Relaxed crystal structures

V3TeCl7 (P3m1), relaxed in r2SCAN+U+rVV10:
{"group": "P3m1", "cell": {"a": 7.122, "c": 6.113}, "sites": [["V", "3d", 0.1646, 0.8354, 0], ["Te", "1a", 0, 0, 0.2897], ["Cl", "1b", "1/3", "2/3", 0.7637], ["Cl", "3d", 0.4933, 0.5067, 0.2074], ["Cl", "3d", 0.8408, 0.1592, 0.7838]]}

VCl2 (Pbcm), relaxed in r2SCAN+U+rVV10:
{"group": "Pbcm", "cell": {"a": 7.015, "b": 6.089, "c": 6.065}, "sites": [["V", "4c", 0.1269, 0.25, 0], ["Cl", "4d", 0.8687, 0.087, 0.25], ["Cl", "4d", 0.3534, 0.0933, 0.25]]}

TiVCl4 (P2/c), relaxed in r2SCAN+U+rVV10:
{"group": "P2/c", "cell": {"a": 6.161, "b": 7.044, "c": 6.143, "beta": 90.51}, "sites": [["V", "2e", 0, 0.1294, 0.25], ["Ti", "2f", 0.5, 0.1323, 0.25], ["Cl", "4g", 0.2408, 0.8691, 0.0896], ["Cl", "4g", 0.2445, 0.3558, 0.0904]]}

NbVCl4 (P2/c), relaxed in r2SCAN+U+rVV10:
{"group": "P2/c", "cell": {"a": 6.2, "b": 7.084, "c": 5.876, "beta": 88.41}, "sites": [["V", "2e", 0, 0.1258, 0.25], ["Nb", "2f", 0.5, 0.1047, 0.25], ["Cl", "4g", 0.2326, 0.8568, 0.0938], ["Cl", "4g", 0.2547, 0.35, 0.0938]]}

VMoCl4 (P2/c), relaxed in r2SCAN+U+rVV10:
{"group": "P2/c", "cell": {"a": 7.033, "b": 7.048, "c": 6.422, "beta": 115.1}, "sites": [["V", "2e", 0, 0.1329, 0.25], ["Mo", "2f", 0.5, 0.1294, 0.25], ["Cl", "4g", 0.2205, 0.8787, 0.1805], ["Cl", "4g", 0.2336, 0.369, 0.2069]]}

ScVCl4 (P2/c), relaxed in r2SCAN+U+rVV10:
{"group": "P2/c", "cell": {"a": 6.09, "b": 7.088, "c": 6.239, "beta": 89.92}, "sites": [["V", "2e", 0, 0.1358, 0.25], ["Sc", "2f", 0.5, 0.1345, 0.25], ["Cl", "4g", 0.2369, 0.8739, 0.0865], ["Cl", "4g", 0.2458, 0.3612, 0.0852]]}

TiVCl4 (P2/m), relaxed in r2SCAN+U+rVV10:
{"group": "P2/m", "cell": {"a": 6.271, "b": 3.669, "c": 5.796, "beta": 89.42}, "sites": [["V", "1a", 0, 0, 0], ["Ti", "1e", 0.5, 0.5, 0], ["Cl", "2m", 0.3271, 0, 0.2424], ["Cl", "2n", 0.8406, 0.5, 0.2386]]}

TiVCl4 (P2/m), relaxed in r2SCAN+U+rVV10:
{"group": "P2/m", "cell": {"a": 6.072, "b": 3.732, "c": 5.717, "beta": 89.99}, "sites": [["V", "1a", 0, 0, 0], ["Ti", "1h", 0.5, 0.5, 0.5], ["Cl", "2m", 0.3303, 0, 0.2595], ["Cl", "2n", 0.8369, 0.5, 0.233]]}
